Relaxed structures: Ni3Sn2 with Ga on 2 of 8 Sn sites

The cell and atoms relaxed within their starting symmetry. The learned potential PET-MAD chose the sites of any additives.

The crystal (Ga2Ni12Sn6), relaxed in r2SCAN:
{"group": "P2_1/m", "cell": {"a": 6.95, "b": 5.125, "c": 8.045, "beta": 91.32}, "sites": [["Ga", "2e", 0.0535, 0.25, 0.9136], ["Ni", "2e", 0.0817, 0.75, 0.36], ["Ni", "2e", 0.3885, 0.25, 0.8725], ["Ni", "4f", 0.2389, 0.0039, 0.618], ["Ni", "4f", 0.2535, 0.5039, 0.1179], ["Sn", "2e", 0.0888, 0.25, 0.3536], ["Sn", "2e", 0.3997, 0.75, 0.8624], ["Sn", "2e", 0.4357, 0.75, 0.3962]]}
